Relaxed point defects in AuIn5Se8 (P-42m)

Each is one defect in a periodic cell, named by the atoms that it adds and removes. Nearby atoms may have rearranged, and its site needn't be the most stable one. Unless it was free, the lattice is the bulk crystal's, which may come from another functional.

One Se vacancy (Au4In20Se31, charge +2), loosely relaxed in r2SCAN+rVV10:
55
Lattice="11.5879 0 0 0 11.5879 0 0 0 11.6619" pbc="T T T"
Au 5.785 5.735 0.825
Au 0.033 5.799 0.894
Au 5.836 11.566 0.881
Au 0.006 11.543 1.076
Se 4.061 1.638 1.214
Se 9.915 1.709 1.24
Se 1.71 4.037 1.217
Se 7.533 4.047 1.182
Se 4.104 7.481 1.219
Se 9.888 7.493 1.237
Se 1.735 9.838 1.239
Se 7.558 9.846 1.187
In 5.78 2.887 2.718
In 11.581 2.924 2.826
In 2.921 5.762 2.755
In 8.658 5.787 2.771
In 0.009 8.655 2.812
In 5.825 8.682 2.756
In 2.912 11.546 2.826
In 8.702 11.567 2.774
Se 7.05 1.265 4.405
Se 4.509 4.469 4.431
Se 1.293 1.288 4.469
Se 10.238 4.505 4.481
Se 1.292 7.019 4.451
Se 7.075 7.086 4.455
Se 4.517 10.242 4.473
Se 10.26 10.255 4.483
In 2.884 2.889 5.738
In 8.572 2.909 5.719
In 2.916 8.598 5.733
In 8.648 8.681 5.814
Se 10.25 1.327 6.997
Se 4.583 1.392 7.021
Se 1.327 10.26 7.026
Se 7.085 4.51 7.136
Se 1.403 4.565 7.058
Se 4.519 7.076 7.102
Se 10.28 7.104 7.085
Se 7.091 10.286 7.139
In 11.166 3.313 8.366
In 3.302 11.21 8.364
In 8.661 0.048 8.808
In 8.649 5.881 8.809
In 5.817 8.663 8.819
In 11.551 8.698 8.8
In 5.798 2.96 8.871
In 2.922 5.876 8.874
Se 10.313 10.365 10.244
Se 7.261 1.504 10.33
Se 4.166 4.221 10.34
Se 10.106 4.373 10.325
Se 1.444 7.318 10.324
Se 4.3 10.113 10.33
Se 7.268 7.301 10.373

One Se vacancy (Au4In20Se31, charge -2), loosely relaxed in r2SCAN+rVV10:
55
Lattice="11.5879 0 0 0 11.5879 0 0 0 11.6619" pbc="T T T"
Au 11.298 5.584 0.349
Au 5.64 11.399 0.558
Au 5.872 5.798 0.651
Au 0.045 11.547 0.99
Se 1.641 4.099 1.084
Se 9.932 1.69 1.193
Se 7.524 4.038 1.181
Se 4.138 7.478 1.181
Se 9.952 7.484 1.249
Se 7.542 9.915 1.177
Se 4.122 1.661 1.272
Se 1.76 9.849 1.27
In 0.021 2.958 2.733
In 2.902 5.74 2.68
In 8.698 5.78 2.728
In 5.813 8.741 2.708
In 2.914 0.011 2.848
In 8.699 0.011 2.8
In 5.821 2.908 2.804
In 0.014 8.658 2.849
Se 1.316 1.395 4.442
Se 4.481 4.527 4.419
Se 10.287 4.508 4.425
Se 1.345 7.014 4.425
Se 7.114 7.137 4.39
Se 7.132 1.337 4.477
Se 4.519 10.258 4.46
Se 10.289 10.287 4.481
In 2.894 8.654 5.811
In 8.67 8.708 5.828
In 8.776 2.896 5.894
In 2.883 2.99 5.874
Se 4.502 1.314 6.984
Se 1.351 10.276 7.036
Se 7.114 4.529 7.055
Se 4.512 7.095 7.107
Se 10.262 7.092 7.066
Se 7.088 10.287 7.131
Se 10.369 1.36 7.153
Se 1.23 4.324 7.308
In 8.726 0.113 8.73
In 5.76 2.901 8.675
In 2.831 5.805 8.748
In 0.01 8.743 8.694
In 8.676 5.812 8.84
In 2.639 0.373 8.921
In 5.712 8.767 8.862
In 0.54 2.508 9.602
Se 7.162 1.451 10.235
Se 10.031 4.171 10.195
Se 4.247 4.257 10.232
Se 4.147 10.182 10.248
Se 10.248 10.279 10.22
Se 1.399 7.277 10.259
Se 7.283 7.368 10.309

One Se vacancy (Au4In20Se31, charge -1, atomic moments summing to 0.6 μB), relaxed in r2SCAN+rVV10:
55
Lattice="11.5879 0 0 0 11.5879 0 0 0 11.6619" pbc="T T T"
Au 11.32 5.572 0.32
Au 5.657 11.405 0.543
Au 5.831 5.793 0.694
Au 0.024 11.563 1.009
Se 4.097 1.649 1.235
Se 9.925 1.712 1.245
Se 1.671 4.124 1.174
Se 7.527 4.056 1.164
Se 4.126 7.502 1.191
Se 9.962 7.456 1.247
Se 7.534 9.89 1.166
Se 1.74 9.851 1.269
In 5.806 2.894 2.741
In 2.925 5.78 2.722
In 8.669 5.796 2.744
In 5.817 8.74 2.734
In 2.909 0.006 2.837
In 0.025 2.971 2.789
In 0.005 8.655 2.849
In 8.689 11.571 2.782
Se 7.114 1.336 4.433
Se 4.546 4.533 4.404
Se 10.263 4.531 4.443
Se 7.084 7.121 4.423
Se 1.317 1.367 4.464
Se 1.359 7.055 4.452
Se 4.519 10.279 4.463
Se 10.271 10.278 4.48
In 8.727 2.909 5.849
In 2.941 2.979 5.79
In 2.915 8.696 5.846
In 8.659 8.693 5.843
Se 4.444 1.314 7.066
Se 10.325 1.309 7.063
Se 7.13 4.509 7.125
Se 4.525 7.114 7.125
Se 10.275 7.101 7.098
Se 1.321 10.29 7.066
Se 1.296 4.419 7.154
Se 7.097 10.283 7.16
In 5.757 2.895 8.74
In 0.014 8.738 8.746
In 8.724 0.101 8.764
In 2.861 5.821 8.765
In 2.588 0.381 8.936
In 8.758 5.759 8.882
In 5.725 8.773 8.902
In 0.444 2.527 9.041
Se 10.159 4.055 10.204
Se 7.206 1.474 10.281
Se 4.193 4.228 10.262
Se 1.418 7.266 10.288
Se 7.297 7.311 10.317
Se 4.11 10.219 10.262
Se 10.252 10.288 10.254

One In vacancy (Au4In19Se32, charge -3), relaxed in r2SCAN+rVV10:
55
Lattice="11.5879 0 0 0 11.5879 0 0 0 11.6619" pbc="T T T"
Au 0.02 5.78 0.846
Au 5.847 5.802 0.75
Au -0.001 11.543 0.751
Au 5.847 11.537 0.845
Se 9.919 1.697 1.234
Se 7.508 4.044 1.211
Se 1.73 4.068 1.21
Se 4.103 7.469 1.234
Se 7.562 9.827 1.239
Se 1.75 9.876 1.217
Se 4.139 1.653 1.261
Se 9.899 7.484 1.259
In 8.684 0.029 2.786
In 0.103 2.796 2.844
In 3.006 5.694 2.842
In 8.661 5.764 2.783
In 0.033 8.714 2.784
In 5.769 8.707 2.784
In 2.767 0.091 2.865
In 5.707 3.023 2.859
Se 7.09 1.337 4.433
Se 10.278 4.472 4.415
Se 1.329 7.1 4.416
Se 4.457 10.293 4.435
Se 1.345 1.374 4.539
Se 4.43 4.45 4.533
Se 7.097 7.112 4.456
Se 10.276 10.283 4.455
In 8.683 2.915 5.805
In 2.884 8.696 5.806
In 8.694 8.69 5.834
Se 4.424 1.375 6.97
Se 1.447 4.347 6.979
Se 10.319 7.067 7.043
Se 10.274 1.323 7.074
Se 7.097 4.468 7.125
Se 4.472 7.104 7.075
Se 1.329 10.287 7.12
Se 7.09 10.291 7.091
In 3.004 0.16 8.71
In 5.635 2.792 8.714
In 0.107 3.019 8.691
In 2.772 5.686 8.693
In 8.664 0.072 8.78
In 8.706 5.784 8.774
In 0.014 8.682 8.773
In 5.721 8.716 8.78
Se 1.406 1.445 10.245
Se 4.349 4.39 10.248
Se 7.285 7.314 10.237
Se 10.072 10.102 10.236
Se 7.244 1.53 10.29
Se 10.107 4.289 10.266
Se 1.507 7.28 10.266
Se 4.265 10.141 10.288

One interstitial Se atom (Au4In20Se33, charge -2), loosely relaxed in r2SCAN+rVV10:
57
Lattice="11.5879 0 0 0 11.5879 0 0 0 11.6619" pbc="T T T"
Se 4.005 1.796 0.346
Au 5.72 0.077 0.809
Au 5.969 5.727 0.811
Au 11.516 5.869 0.805
Au 0.089 11.43 0.78
Se 9.968 1.574 1.222
Se 7.651 3.951 1.179
Se 1.659 4.146 1.152
Se 4.23 7.427 1.239
Se 1.846 9.729 1.19
Se 9.817 7.561 1.295
Se 7.39 9.993 1.472
In 2.645 0.448 2.232
In 5.385 3.099 2.26
In 11.49 3.037 2.751
In 8.616 5.772 2.78
In 2.793 5.877 2.763
In 0.028 8.747 2.78
In 8.695 0.103 2.987
In 5.691 8.708 3.005
Se 4.66 1.093 3.721
Se 1.092 1.34 4.315
Se 4.48 4.678 4.324
Se 10.35 4.662 4.456
Se 1.143 7.014 4.451
Se 7.121 7.059 4.522
Se 10.332 10.259 4.513
Se 7.395 1.562 4.609
Se 4.248 9.976 4.66
In 3.165 2.622 5.432
In 8.722 8.666 5.836
In 8.976 2.973 5.919
In 2.817 8.385 5.929
Se 1.514 4.281 6.952
Se 10.467 1.236 7.118
Se 4.556 6.898 7.131
Se 7.134 10.256 7.123
Se 4.554 1.251 7.236
Se 7.217 4.458 7.17
Se 10.308 7.08 7.153
Se 1.336 10.162 7.167
In 0.086 2.945 8.707
In 2.845 5.696 8.721
In 8.759 0.021 8.769
In 5.822 2.893 8.844
In 5.773 8.622 8.762
In 2.909 11.557 8.832
In 8.693 5.815 8.875
In 11.572 8.692 8.88
Se 1.337 1.385 10.249
Se 7.376 1.493 10.29
Se 10.193 4.308 10.266
Se 4.427 4.477 10.266
Se 1.492 7.196 10.272
Se 4.307 10.011 10.285
Se 7.323 7.354 10.356
Se 10.043 10.073 10.365

One interstitial Se atom (Au4In20Se33, charge -1, atomic moments summing to 0.7 μB), loosely relaxed in r2SCAN+rVV10:
57
Lattice="11.5879 0 0 0 11.5879 0 0 0 11.6619" pbc="T T T"
Au 0.098 11.523 0.545
Se 3.951 1.876 0.661
Au 5.727 0.159 0.808
Au 5.975 5.835 0.845
Au 11.514 5.808 0.818
Se 9.964 1.67 1.114
Se 1.777 4.206 1.082
Se 7.491 3.923 1.193
Se 1.77 9.732 1.184
Se 4.231 7.536 1.264
Se 9.761 7.481 1.255
Se 7.445 10.053 1.353
In 2.217 0.56 2.213
In 5.681 2.505 2.605
In 11.369 3.343 2.576
In 8.43 5.781 2.74
In 0.041 8.559 2.718
In 3.074 5.746 2.757
In 8.909 0.053 2.858
In 5.819 8.745 2.913
Se 4.135 0.648 3.955
Se 0.803 1.61 4.249
Se 4.605 4.361 4.329
Se 10.179 4.739 4.444
Se 1.341 6.956 4.384
Se 10.411 10.173 4.448
Se 7.345 1.356 4.474
Se 7.086 7.095 4.545
Se 4.794 9.842 5.007
In 2.97 2.605 5.508
In 8.818 2.98 5.822
In 8.753 8.662 5.832
In 2.822 8.485 5.897
Se 1.45 4.329 6.972
Se 10.34 1.265 7.058
Se 7.174 4.5 7.148
Se 10.388 7.109 7.126
Se 1.38 10.268 7.132
Se 4.596 1.346 7.222
Se 4.478 6.936 7.164
Se 7.235 10.25 7.216
In 0.036 2.908 8.671
In 8.764 0.061 8.845
In 2.815 5.68 8.783
In 8.75 5.818 8.818
In 5.789 8.611 8.79
In 0.035 8.735 8.849
In 3.01 11.586 8.815
In 5.827 2.957 8.874
Se 1.482 1.489 10.212
Se 10.184 4.287 10.249
Se 7.354 1.544 10.328
Se 4.413 4.482 10.331
Se 1.476 7.238 10.3
Se 7.379 7.334 10.32
Se 4.365 10.059 10.327
Se 10.124 10.12 10.389

One interstitial Au atom (Au5In20Se32, charge +3), relaxed in r2SCAN+rVV10:
57
Lattice="11.5879 0 0 0 11.5879 0 0 0 11.6619" pbc="T T T"
Au 5.68 5.927 0.804
Au 11.481 0.074 0.874
Au 5.872 0.018 0.998
Au 11.497 5.687 0.982
Se 3.849 7.548 1.11
Se 7.549 9.848 1.089
Se 1.616 9.93 1.112
Se 4.148 1.716 1.215
Se 1.64 3.983 1.214
Se 9.85 7.462 1.228
Se 9.76 1.757 1.34
Se 7.414 4.222 1.298
In 5.972 8.279 2.453
In 2.769 5.807 2.722
In 11.566 8.727 2.741
In 2.881 11.569 2.694
In 0.011 2.768 2.846
In 5.734 2.975 2.837
In 8.627 11.515 2.777
In 8.815 5.741 2.873
Se 4.374 9.888 4.12
Se 7.082 1.35 4.428
Se 4.404 4.597 4.441
Se 1.198 7.097 4.436
Se 10.268 10.293 4.44
Se 1.371 1.21 4.491
Se 10.373 4.444 4.521
Se 7.111 7.04 4.463
In 2.788 3.015 5.74
In 8.695 8.679 5.744
In 8.698 2.901 5.772
In 2.806 8.638 5.834
Au 5.083 11.494 5.828
Se 10.357 1.242 6.908
Se 7.017 4.547 6.907
Se 4.442 7.094 7.146
Se 10.275 7.055 7.054
Se 1.238 4.551 7.179
Se 1.261 10.249 7.169
Se 7.151 10.242 7.177
Se 4.234 1.569 7.399
In 8.514 5.889 8.611
In 8.868 0.009 8.672
In 0.012 2.769 8.661
In 5.796 3.223 8.788
In 11.477 8.662 8.826
In 2.859 5.845 8.895
In 5.717 8.677 8.85
In 2.708 11.514 8.973
Se 7.849 2.094 10.113
Se 9.544 3.833 10.092
Se 1.182 7.082 10.339
Se 7.265 7.265 10.307
Se 10.057 10.147 10.336
Se 4.503 10.352 10.317
Se 1.366 1.551 10.395
Se 4.274 4.357 10.439

One interstitial Au atom (Au5In20Se32, charge +1), loosely relaxed in r2SCAN+rVV10:
57
Lattice="11.5879 0 0 0 11.5879 0 0 0 11.6619" pbc="T T T"
Au 5.875 5.708 0.886
Au 0.041 5.804 0.874
Au 5.809 11.579 0.915
Se 7.611 4.004 1.209
Se 4.085 1.689 1.287
Se 1.712 4.054 1.289
Se 4.161 7.426 1.254
Se 9.931 7.527 1.283
Se 7.531 9.874 1.293
Se 9.959 1.633 1.404
Se 1.839 9.781 1.384
Au 0.116 11.499 1.362
In 5.802 2.959 2.775
In 2.89 5.795 2.829
In 8.681 5.8 2.773
In 5.804 8.67 2.835
In 2.957 0.011 2.916
In 0.025 2.945 2.939
In 0.009 8.674 2.91
In 8.623 11.578 2.934
Se 7.032 1.366 4.515
Se 4.519 4.527 4.484
Se 10.256 4.555 4.516
Se 1.322 7.073 4.538
Se 7.099 7.067 4.483
Se 4.541 10.261 4.539
Se 1.353 1.341 4.574
Se 10.253 10.267 4.566
In 8.628 2.975 5.827
In 2.949 2.957 5.88
In 2.93 8.668 5.867
In 8.656 8.658 5.877
Se 10.259 1.351 7.042
Se 4.569 1.334 7.082
Se 1.343 4.587 7.095
Se 10.271 7.031 7.084
Se 4.527 7.08 7.138
Se 1.316 10.28 7.114
Se 7.028 10.268 7.088
Se 7.069 4.532 7.185
In 2.974 0.005 8.733
In 8.585 0.094 8.697
In 11.508 3.031 8.694
In 0.013 8.622 8.74
In 5.779 2.926 8.869
In 2.901 5.848 8.864
In 8.67 5.829 8.869
In 5.754 8.717 8.854
Se 1.674 1.763 10.16
Se 9.823 9.902 10.16
Au 11.509 0.071 10.263
Se 7.277 1.493 10.342
Se 10.117 4.344 10.343
Se 4.285 10.158 10.346
Se 4.267 4.317 10.362
Se 1.469 7.329 10.354
Se 7.263 7.328 10.356

One interstitial In atom (Au4In21Se32, charge +3), loosely relaxed in r2SCAN+rVV10:
57
Lattice="11.5879 0 0 0 11.5879 0 0 0 11.6619" pbc="T T T"
Au 5.84 5.78 1.079
Au 11.567 11.502 1.085
Se 7.282 10.055 1.218
Se 4.46 1.276 1.344
Se 9.879 1.648 1.347
Se 7.547 4.049 1.328
Se 9.943 7.389 1.298
Se 4.105 7.467 1.344
Se 1.699 9.783 1.326
Se 1.322 4.43 1.404
In 5.841 8.745 2.839
In 8.605 11.489 2.835
In 5.839 2.91 2.905
In 8.699 5.821 2.88
In 11.516 8.626 2.882
In 2.825 11.491 2.912
In 11.489 2.839 2.958
In 2.924 5.847 2.954
Se 1.291 1.28 4.543
Se 7.06 1.26 4.542
Se 4.481 4.456 4.54
Se 7.059 7.096 4.521
Se 10.243 10.268 4.523
Se 10.264 4.497 4.58
Se 1.255 7.058 4.575
Se 4.478 10.276 4.552
In 8.666 2.851 5.85
In 2.888 2.866 5.864
In 2.891 8.661 5.853
In 8.662 8.669 5.856
Se 4.51 1.243 7.112
Se 10.293 1.226 7.092
Se 7.078 4.476 7.129
Se 4.516 7.036 7.098
Se 10.278 7.059 7.138
Se 1.269 10.253 7.13
Se 1.278 4.467 7.156
Se 7.07 10.264 7.179
In 5.843 2.823 8.749
In 11.461 2.914 8.742
In 2.827 5.871 8.748
In 2.93 11.49 8.739
In 8.631 5.852 8.835
In 5.834 8.606 8.828
In 11.472 8.712 8.837
In 8.728 11.5 8.828
Se 1.304 1.299 10.276
Se 7.494 1.658 10.337
Se 9.887 4.143 10.341
Se 4.438 4.439 10.286
Se 1.588 7.444 10.34
Se 4.083 9.837 10.335
Se 7.226 7.231 10.423
Se 10.098 10.111 10.429
Au 5.797 11.533 10.68
Au 11.26 6.06 11.128
In 2.87 2.865 11.648

One interstitial In atom (Au4In21Se32, charge +1), loosely relaxed in r2SCAN+rVV10:
57
Lattice="11.5879 0 0 0 11.5879 0 0 0 11.6619" pbc="T T T"
Au 11.287 11.232 0.627
In 2.014 1.969 0.733
Au 5.832 5.779 0.994
Se 7.334 10.016 1.225
Se 7.585 4.087 1.276
Se 9.902 7.448 1.336
Se 4.136 7.508 1.309
Se 1.666 9.839 1.349
Se 4.664 1.185 1.388
Se 9.891 1.592 1.355
Se 1.263 4.64 1.359
In 5.89 2.902 2.834
In 5.869 8.72 2.826
In 8.606 11.5 2.837
In 0.025 2.836 2.876
In 2.932 5.844 2.86
In 8.739 5.788 2.883
In 11.566 8.623 2.881
In 2.901 11.533 2.927
Se 7.072 1.275 4.536
Se 4.534 4.485 4.457
Se 7.105 7.093 4.525
Se 10.269 10.274 4.51
Se 1.361 1.304 4.617
Se 10.28 4.441 4.56
Se 1.289 7.037 4.554
Se 4.504 10.204 4.575
In 2.984 2.911 5.85
In 8.639 2.868 5.847
In 8.711 8.67 5.847
In 2.942 8.563 5.854
Se 10.294 1.262 7.043
Se 1.338 10.217 7.049
Se 4.642 1.319 7.091
Se 1.404 4.568 7.105
Se 10.321 7.059 7.123
Se 7.09 4.484 7.178
Se 4.558 6.993 7.161
Se 7.122 10.268 7.172
In 11.556 2.993 8.597
In 3.017 11.543 8.607
In 8.679 5.865 8.831
In 5.872 8.623 8.82
In 11.586 8.721 8.783
In 8.763 11.576 8.806
In 5.786 2.941 8.897
In 2.966 5.758 8.91
Se 1.205 1.185 9.95
Se 7.547 1.689 10.347
Se 10.009 4.173 10.269
Se 1.634 7.457 10.321
Se 4.109 9.895 10.269
Se 9.962 9.928 10.342
Se 7.213 7.191 10.412
Se 4.141 4.105 10.466
Au 5.847 11.554 10.687
Au 11.237 6.176 11.188

Se in place of one Au atom (Au3In20Se33, charge +1), loosely relaxed in r2SCAN+rVV10:
56
Lattice="11.5879 0 0 0 11.5879 0 0 0 11.6619" pbc="T T T"
Au 5.853 5.753 0.443
Se 11.235 11.041 0.493
Au 0.049 5.758 0.811
Au 5.799 11.532 0.823
Se 10.001 1.526 1.246
Se 4.124 1.691 1.235
Se 1.776 4.039 1.151
Se 7.57 4.043 1.157
Se 4.148 7.423 1.224
Se 7.504 9.811 1.235
Se 9.959 7.489 1.273
Se 1.75 9.896 1.455
In 5.829 2.956 2.742
In 8.686 5.768 2.736
In 0.087 2.922 2.761
In 2.869 5.79 2.764
In 5.781 8.639 2.802
In 8.621 11.526 2.828
In 3.027 0.062 2.91
In 11.567 8.667 2.927
Se 7.075 1.344 4.442
Se 4.506 4.52 4.42
Se 10.286 4.452 4.392
Se 7.125 7.063 4.448
Se 1.323 1.333 4.475
Se 1.323 7.053 4.519
Se 4.546 10.249 4.519
Se 10.253 10.314 4.518
In 8.678 2.922 5.798
In 2.919 2.963 5.822
In 8.655 8.694 5.834
In 2.897 8.684 5.857
Se 4.507 1.323 7.047
Se 10.318 1.346 7.041
Se 7.098 4.514 7.103
Se 1.323 4.584 7.062
Se 4.534 7.109 7.103
Se 10.289 7.099 7.063
Se 1.305 10.316 7.107
Se 7.068 10.316 7.085
In 8.657 0.143 8.705
In 11.583 3.011 8.745
In 2.895 0.098 8.794
In 5.777 2.924 8.784
In 8.679 5.833 8.793
In 2.893 5.868 8.804
In 0.019 8.696 8.753
In 5.743 8.764 8.815
Se 1.471 1.611 10.226
Se 9.76 9.887 10.157
Se 7.24 1.499 10.301
Se 4.283 4.329 10.295
Se 10.083 4.356 10.295
Se 1.465 7.334 10.321
Se 7.284 7.352 10.301
Se 4.254 10.164 10.314

Se in place of one Au atom (Au3In20Se33, charge +3), loosely relaxed in r2SCAN+rVV10:
56
Lattice="11.5879 0 0 0 11.5879 0 0 0 11.6619" pbc="T T T"
Au 5.756 5.801 0.065
Se 0.035 11.556 0.101
Au 0.009 5.793 0.783
Au 5.796 11.576 0.81
Se 10.023 1.553 1.235
Se 7.463 4.117 1.182
Se 7.469 9.823 1.247
Se 4.113 1.714 1.276
Se 1.743 4.108 1.252
Se 4.131 7.437 1.278
Se 9.87 7.47 1.28
Se 1.635 9.942 1.271
In 5.828 2.928 2.804
In 0.081 2.951 2.845
In 8.656 5.751 2.802
In 8.615 11.496 2.837
In 2.981 0.036 2.861
In 2.915 5.795 2.855
In 11.54 8.606 2.87
In 5.779 8.65 2.851
Se 1.28 1.265 4.471
Se 7.119 1.318 4.457
Se 4.504 4.481 4.498
Se 10.259 4.454 4.458
Se 1.309 7.104 4.512
Se 7.094 7.064 4.495
Se 4.479 10.266 4.506
Se 10.299 10.302 4.475
In 2.889 2.884 5.816
In 8.683 8.686 5.815
In 8.716 2.858 5.871
In 2.851 8.73 5.893
Se 4.499 1.267 7.068
Se 1.289 4.497 7.078
Se 7.101 4.469 7.137
Se 4.485 7.091 7.093
Se 10.301 7.072 7.06
Se 7.069 10.286 7.076
Se 10.323 1.252 7.165
Se 1.256 10.321 7.226
In 2.956 0.015 8.825
In 8.589 0.026 8.788
In 5.802 2.852 8.783
In 11.542 2.986 8.791
In 8.72 5.773 8.778
In 2.835 5.858 8.767
In 11.553 8.618 8.816
In 5.718 8.74 8.771
Se 1.768 1.835 10.316
Se 4.169 4.213 10.268
Se 7.354 7.393 10.271
Se 9.729 9.793 10.302
Se 7.25 1.487 10.367
Se 10.088 4.332 10.37
Se 1.46 7.281 10.365
Se 4.3 10.117 10.371

Se in place of one In atom (Au4In19Se33, charge +1), relaxed in r2SCAN+rVV10:
56
Lattice="11.5879 0 0 0 11.5879 0 0 0 11.6619" pbc="T T T"
Au 11.353 0.161 0.54
Au 0.408 5.753 0.504
Au 5.761 6.035 0.74
Se 9.46 1.799 0.833
Au 5.867 11.412 0.893
Se 1.502 3.68 1.13
Se 7.507 9.6 1.157
Se 1.596 10.128 1.234
Se 4.232 1.611 1.27
Se 7.454 4.273 1.266
Se 10.114 7.316 1.264
Se 3.856 7.507 1.287
Se 11.429 2.062 2.346
In 8.317 0.051 2.582
In 2.494 5.716 2.654
In 5.744 3.068 2.822
In 5.831 8.361 2.754
In 11.537 8.835 2.812
In 8.916 5.707 2.918
In 3.056 11.565 2.925
Se 4.31 4.658 4.34
Se 10.128 10.5 4.288
Se 7.03 1.418 4.444
Se 10.471 4.284 4.402
Se 4.62 10.092 4.441
Se 7.245 7.025 4.53
Se 1.17 7.181 4.461
Se 1.485 1.222 4.568
In 2.941 2.942 5.798
In 8.751 2.935 5.767
In 2.911 8.639 5.796
In 8.724 8.817 5.762
Se 10.323 1.309 7.091
Se 4.563 1.368 7.113
Se 7.101 4.46 7.12
Se 1.369 4.562 7.119
Se 10.308 7.226 7.115
Se 1.329 10.245 7.126
Se 4.511 7.095 7.153
Se 7.175 10.339 7.195
In 2.935 0.047 8.747
In 0 2.976 8.747
In 8.671 5.858 8.737
In 8.764 0.097 8.845
In 5.778 8.75 8.836
In 5.793 2.937 8.875
In 2.936 5.791 8.864
In 0.04 8.732 8.875
Se 1.489 1.529 10.224
Se 10.129 4.421 10.254
Se 7.326 7.351 10.305
Se 4.252 10.133 10.33
Se 7.251 1.448 10.377
Se 4.317 4.336 10.442
Se 1.578 7.364 10.409
Se 10.133 10.16 10.498

Au in place of one Se atom (Au5In20Se31, charge +1), relaxed in r2SCAN+rVV10:
56
Lattice="11.5879 0 0 0 11.5879 0 0 0 11.6619" pbc="T T T"
Au 5.953 11.45 0.308
Au 0.227 5.598 0.839
Au 5.792 5.729 0.886
Au 11.542 11.532 0.952
Se 4.204 1.496 1.125
Se 1.758 3.683 1.107
Se 7.573 4.071 1.137
Se 9.758 1.594 1.177
Se 4.054 7.431 1.156
Se 10.109 7.371 1.247
Se 7.512 9.743 1.235
Se 1.715 9.868 1.22
In 5.654 3.122 2.644
In 2.451 5.932 2.583
In 11.541 2.654 2.717
In 8.437 0.004 2.79
In 8.773 5.734 2.775
In 5.777 8.549 2.764
In 2.955 11.535 2.798
In 11.509 8.869 2.868
Se 4.173 4.601 4.252
Se 1.32 1.208 4.449
Se 6.979 1.5 4.408
Se 10.386 4.39 4.383
Se 7.137 7.006 4.434
Se 4.566 10.234 4.425
Se 1.199 7.252 4.531
Se 10.102 10.375 4.501
In 2.826 2.94 5.757
In 8.739 2.907 5.815
In 8.64 8.652 5.851
In 2.905 8.77 5.861
Se 4.427 1.303 6.996
Se 4.514 7.102 7.037
Se 1.242 4.466 7.137
Se 7.165 4.508 7.129
Se 10.274 7.075 7.115
Se 7.085 10.305 7.116
Se 10.356 1.338 7.166
Se 1.301 10.35 7.17
In 5.787 2.845 8.663
In 2.883 5.828 8.716
In 0.007 8.691 8.799
In 5.732 8.73 8.795
In 8.715 11.577 8.788
In 2.792 0.231 8.872
In 8.721 5.812 8.897
In 0.148 2.828 8.976
Se 4.238 4.203 10.2
Se 7.301 1.536 10.251
Se 1.528 7.285 10.282
Se 7.176 7.268 10.318
Se 4.191 10.15 10.269
Se 10.165 10.156 10.306
Se 10.223 4.367 10.436
Au 2.22 2.211 10.55

Au in place of one Se atom (Au5In20Se31, charge -1), loosely relaxed in r2SCAN+rVV10:
56
Lattice="11.5879 0 0 0 11.5879 0 0 0 11.6619" pbc="T T T"
Au 11.341 5.617 0.407
Au 5.636 11.307 0.45
Au 5.818 5.751 0.805
Au 0.146 0.049 0.861
Se 1.607 4.02 1.015
Se 4.088 1.562 1.143
Se 9.936 1.682 1.18
Se 7.514 4.013 1.184
Se 9.913 7.466 1.246
Se 1.743 9.818 1.187
Se 7.519 9.871 1.211
Se 4.103 7.438 1.252
In 0.014 2.925 2.736
In 5.745 2.901 2.742
In 2.793 5.7 2.74
In 8.674 5.765 2.748
In 0.018 8.649 2.8
In 5.773 8.728 2.757
In 2.85 11.556 2.782
In 8.695 11.585 2.759
Se 1.307 1.347 4.431
Se 7.121 1.321 4.425
Se 4.478 4.465 4.438
Se 10.296 4.498 4.421
Se 7.112 7.131 4.422
Se 4.488 10.318 4.448
Se 10.315 10.304 4.438
Se 1.317 7.116 4.477
In 8.742 2.891 5.829
In 8.714 8.714 5.779
In 2.908 2.898 5.851
In 2.852 8.767 5.853
Se 7.09 4.498 7.04
Se 4.494 7.111 7.039
Se 4.484 1.25 7.057
Se 10.304 7.111 7.055
Se 7.128 10.295 7.094
Se 10.366 1.373 7.182
Se 1.261 4.431 7.15
Se 1.372 10.379 7.217
In 5.772 2.877 8.682
In 2.87 5.841 8.723
In 8.663 5.846 8.74
In 8.712 0.059 8.776
In 5.818 8.69 8.776
In 11.583 8.741 8.756
In 2.854 0.192 9.076
In 0.146 2.889 9.143
Se 4.231 4.244 10.216
Se 7.153 1.424 10.255
Se 9.849 4.224 10.28
Se 1.375 7.207 10.266
Se 7.275 7.277 10.3
Se 4.226 9.905 10.299
Se 10.186 10.222 10.287
Au 2.079 2.118 10.75

Au in place of one Se atom (Au5In20Se31, charge -3), loosely relaxed in r2SCAN+rVV10:
56
Lattice="11.5879 0 0 0 11.5879 0 0 0 11.6619" pbc="T T T"
Au 5.648 11.297 0.32
Au 11.403 5.713 0.41
Au 0.131 0.069 0.912
Au 5.794 5.75 0.889
Se 1.609 4.037 1.039
Se 4.06 1.53 1.061
Se 9.93 1.708 1.24
Se 9.93 7.545 1.22
Se 7.505 9.877 1.192
Se 7.545 4.071 1.259
Se 4.092 7.46 1.284
Se 1.751 9.86 1.266
In 5.64 2.964 2.688
In 2.864 0.044 2.831
In 8.487 0.123 2.783
In 11.538 3.06 2.794
In 2.673 5.774 2.765
In 8.769 5.841 2.785
In 11.545 8.747 2.846
In 5.773 8.771 2.76
Se 6.563 1.1 4.217
Se 1.291 1.427 4.445
Se 4.414 4.531 4.431
Se 10.491 4.815 4.406
Se 7.126 7.188 4.428
Se 10.205 10.417 4.427
Se 1.223 7.18 4.534
Se 4.468 10.311 4.486
In 9.04 2.46 5.384
In 2.888 8.705 5.841
In 8.707 8.776 5.804
In 2.897 2.955 5.885
Se 7.304 4.254 6.891
Se 4.456 1.279 7.072
Se 4.547 7.062 7.059
Se 10.279 7.155 7.08
Se 1.375 10.311 7.195
Se 7.188 10.364 7.187
Se 1.263 4.42 7.268
Se 10.583 1.305 7.495
In 5.881 2.909 8.602
In 8.618 5.709 8.622
In 2.933 5.82 8.764
In 0.009 8.739 8.787
In 5.852 8.673 8.772
In 8.83 0.08 8.92
In 2.805 0.207 9.052
In 0.167 2.824 9.305
Se 4.322 4.21 10.207
Se 7.286 7.183 10.23
Se 4.212 9.895 10.237
Se 7.161 1.449 10.289
Se 9.898 4.305 10.315
Se 1.445 7.228 10.281
Se 10.174 10.089 10.418
Au 2.121 2.061 10.855
